Relaxed surfaces of YRu2B2 (Fddd)

Miller indices refer to the conventional cell with roughly a = 6.4 Å, b = 8.9 Å, c = 9.9 Å. A slab's termination, or an adsorbate's site, needn't be the most stable one. Unless it was free, the lattice is the bulk crystal's, which may come from another functional.

A (111) slab (8 B, 8 Ru and 4 Y atoms), relaxed in RPBE:
20
Lattice="5.5937 0 0 -1.9832 5.5765 0 0 0 23.5169" pbc="T T F"
Y 4.334 1.032 7.922
B 2.877 3.332 8.115
Ru 1.5 1.84 8.223
Ru -1.225 4.145 9.224
B 2.14 0.222 9.252
Ru 1.563 4.285 9.436
B 0.112 2.661 9.665
Ru 0.619 0.907 10.651
B 3 4.762 10.844
Y 3.394 1.971 11.232
Y 0.572 4.046 12.285
B 0.966 1.255 12.673
Ru 3.347 5.11 12.865
B 3.854 3.356 13.852
Ru 2.403 1.732 14.081
B 3.809 0.219 14.265
Ru -0.403 1.872 14.293
Ru 2.467 4.177 15.294
B 1.09 2.685 15.402
Y -0.368 4.985 15.595

A (111) slab with H added as an adsorbate (16 B, 1 H, 16 Ru and 8 Y atoms), relaxed in RPBE with the first 20 atoms held:
41
Lattice="3.6106 5.5765 0 -7.5769 5.5765 0 0 0 23.5169" pbc="T T F"
Y -1.259 1.032 6.672
Y -3.243 6.608 6.672
B -2.717 3.332 6.865
B -4.7 8.908 6.865
Ru -6.077 7.417 6.973
Ru -0.484 7.417 6.973
Ru -1.225 4.145 7.974
B -5.437 5.798 8.002
B 0.157 5.798 8.002
Ru -3.208 9.721 7.974
Ru -4.03 4.285 8.186
Ru 1.563 4.285 8.186
B 0.112 2.661 8.415
B -1.871 8.238 8.415
Ru -6.958 6.484 9.401
Ru -1.364 6.484 9.401
B -2.593 4.762 9.594
B 3 4.762 9.594
Y -2.2 1.971 9.982
Y -4.183 7.548 9.982
Y 0.567 4.053 11.012
Y -5.019 4.049 11.055
B -6.611 6.834 11.414
B -1.008 6.819 11.423
Ru -2.246 5.108 11.619
Ru -4.225 10.667 11.619
B -1.721 3.363 12.6
B -3.715 8.9 12.58
Ru -5.163 7.267 12.824
Ru 0.444 7.297 12.821
Ru -0.38 1.888 13.019
Ru -2.371 7.435 13.045
B -3.759 5.772 13.063
B 1.887 5.801 13.057
Ru 2.485 4.132 14.068
Ru -3.093 4.157 14.057
B -0.869 8.253 14.138
B 1.131 2.649 14.169
Y -5.987 4.928 14.405
Y -0.277 4.981 14.37
H -4.544 10.152 15.622

A (111) slab with H added as an adsorbate (16 B, 1 H, 16 Ru and 8 Y atoms), relaxed in RPBE with the first 20 atoms held:
41
Lattice="3.6106 5.5765 0 -7.5769 5.5765 0 0 0 23.5169" pbc="T T F"
Y -1.259 1.032 6.672
Y -3.243 6.608 6.672
B -2.717 3.332 6.865
B -4.7 8.908 6.865
Ru -6.077 7.417 6.973
Ru -0.484 7.417 6.973
Ru -1.225 4.145 7.974
B -5.437 5.798 8.002
B 0.157 5.798 8.002
Ru -3.208 9.721 7.974
Ru -4.03 4.285 8.186
Ru 1.563 4.285 8.186
B 0.112 2.661 8.415
B -1.871 8.238 8.415
Ru -6.958 6.484 9.401
Ru -1.364 6.484 9.401
B -2.593 4.762 9.594
B 3 4.762 9.594
Y -2.2 1.971 9.982
Y -4.183 7.548 9.982
Y -5.017 4.058 11.04
Y 0.571 4.062 11.047
B -6.607 6.83 11.417
B -1.016 6.828 11.424
Ru -2.253 5.113 11.622
Ru -4.227 10.663 11.623
B -1.709 3.392 12.629
B -3.699 8.916 12.598
Ru -5.149 7.31 12.814
Ru 0.445 7.342 12.804
Ru -0.382 1.889 13.005
B 1.852 5.82 13.027
Ru -2.364 7.44 13.05
B -3.768 5.792 13.053
B 1.101 2.688 14.103
Ru -3.109 4.189 14.066
Ru 2.424 4.193 14.092
B -0.872 8.277 14.136
Y -6.002 4.953 14.348
Y -0.282 5.072 14.408
H 1.841 4.775 15.6

A (111) slab with H added as an adsorbate (16 B, 1 H, 16 Ru and 8 Y atoms), relaxed in RPBE with the first 20 atoms held:
41
Lattice="3.6106 5.5765 0 -7.5769 5.5765 0 0 0 23.5169" pbc="T T F"
Y -1.259 1.032 6.672
Y -3.243 6.608 6.672
B -2.717 3.332 6.865
B -4.7 8.908 6.865
Ru -6.077 7.417 6.973
Ru -0.484 7.417 6.973
Ru -1.225 4.145 7.974
B -5.437 5.798 8.002
B 0.157 5.798 8.002
Ru -3.208 9.721 7.974
Ru -4.03 4.285 8.186
Ru 1.563 4.285 8.186
B 0.112 2.661 8.415
B -1.871 8.238 8.415
Ru -6.958 6.484 9.401
Ru -1.364 6.484 9.401
B -2.593 4.762 9.594
B 3 4.762 9.594
Y -2.2 1.971 9.982
Y -4.183 7.548 9.982
Y -5.019 4.035 11.037
Y 0.583 4.051 11.033
B -1.016 6.814 11.421
B -6.64 6.856 11.423
Ru -2.25 5.101 11.617
Ru -4.218 10.683 11.621
B -1.731 3.364 12.626
B -3.734 8.899 12.566
Ru -5.192 7.274 12.837
Ru 0.427 7.3 12.823
B -3.79 5.768 13.022
B 1.851 5.787 13.036
Ru -2.397 7.425 13.038
Ru -0.406 1.879 13.064
Ru 2.48 4.124 14.04
Ru -3.136 4.161 14.045
B -0.906 8.25 14.136
B 1.093 2.63 14.217
Y -6.015 4.932 14.349
Y -0.363 5.044 14.33
H 1.398 3.379 15.346

A (111) slab with N added as an adsorbate (16 B, 1 N, 16 Ru and 8 Y atoms), relaxed in RPBE with the first 20 atoms held:
41
Lattice="3.6106 5.5765 0 -7.5769 5.5765 0 0 0 23.5169" pbc="T T F"
Y -1.259 1.032 6.672
Y -3.243 6.608 6.672
B -2.717 3.332 6.865
B -4.7 8.908 6.865
Ru -6.077 7.417 6.973
Ru -0.484 7.417 6.973
Ru -1.225 4.145 7.974
B -5.437 5.798 8.002
B 0.157 5.798 8.002
Ru -3.208 9.721 7.974
Ru -4.03 4.285 8.186
Ru 1.563 4.285 8.186
B 0.112 2.661 8.415
B -1.871 8.238 8.415
Ru -6.958 6.484 9.401
Ru -1.364 6.484 9.401
B -2.593 4.762 9.594
B 3 4.762 9.594
Y -2.2 1.971 9.982
Y -4.183 7.548 9.982
Y -5.018 4.051 11.04
Y 0.549 4.049 11.053
B -6.609 6.829 11.445
B -1.016 6.822 11.422
Ru -2.251 5.107 11.606
Ru -4.226 10.658 11.6
B -1.754 3.349 12.619
B -3.695 8.958 12.655
Ru 0.415 7.285 12.833
Ru -5.191 7.383 12.867
Ru -0.423 1.84 13.009
B -3.807 5.829 12.964
B 1.825 5.778 13.009
Ru -2.381 7.437 13.031
Ru -3.17 4.197 14.007
Ru 2.502 4.231 14.078
B -0.908 8.267 14.135
B 0.931 2.561 14.4
Y -5.983 5.021 14.351
Y -0.416 4.951 14.46
N 1.116 3.531 15.382

A (111) slab with N added as an adsorbate (16 B, 1 N, 16 Ru and 8 Y atoms), relaxed in RPBE with the first 20 atoms held:
41
Lattice="3.6106 5.5765 0 -7.5769 5.5765 0 0 0 23.5169" pbc="T T F"
Y -1.259 1.032 6.672
Y -3.243 6.608 6.672
B -2.717 3.332 6.865
B -4.7 8.908 6.865
Ru -6.077 7.417 6.973
Ru -0.484 7.417 6.973
Ru -1.225 4.145 7.974
B -5.437 5.798 8.002
B 0.157 5.798 8.002
Ru -3.208 9.721 7.974
Ru -4.03 4.285 8.186
Ru 1.563 4.285 8.186
B 0.112 2.661 8.415
B -1.871 8.238 8.415
Ru -6.958 6.484 9.401
Ru -1.364 6.484 9.401
B -2.593 4.762 9.594
B 3 4.762 9.594
Y -2.2 1.971 9.982
Y -4.183 7.548 9.982
Y 0.569 4.028 11.029
Y -5.058 4.041 11.064
B -1.083 6.818 11.418
B -6.632 6.887 11.44
Ru -2.281 5.078 11.629
Ru -4.218 10.716 11.583
B -3.884 8.886 12.553
B -1.726 3.367 12.704
B 1.737 5.827 12.827
Ru 0.37 7.378 12.78
B -3.862 5.763 13.03
Ru -5.3 7.251 12.992
Ru -2.472 7.43 13.01
Ru -0.469 1.784 13.162
Ru 2.351 4.244 13.944
Ru -3.191 4.182 14.066
B -0.975 8.266 14.109
Y -0.409 5.149 14.329
Y -6.185 4.817 14.501
N 0.892 1.448 14.702
B 1.141 2.803 14.689
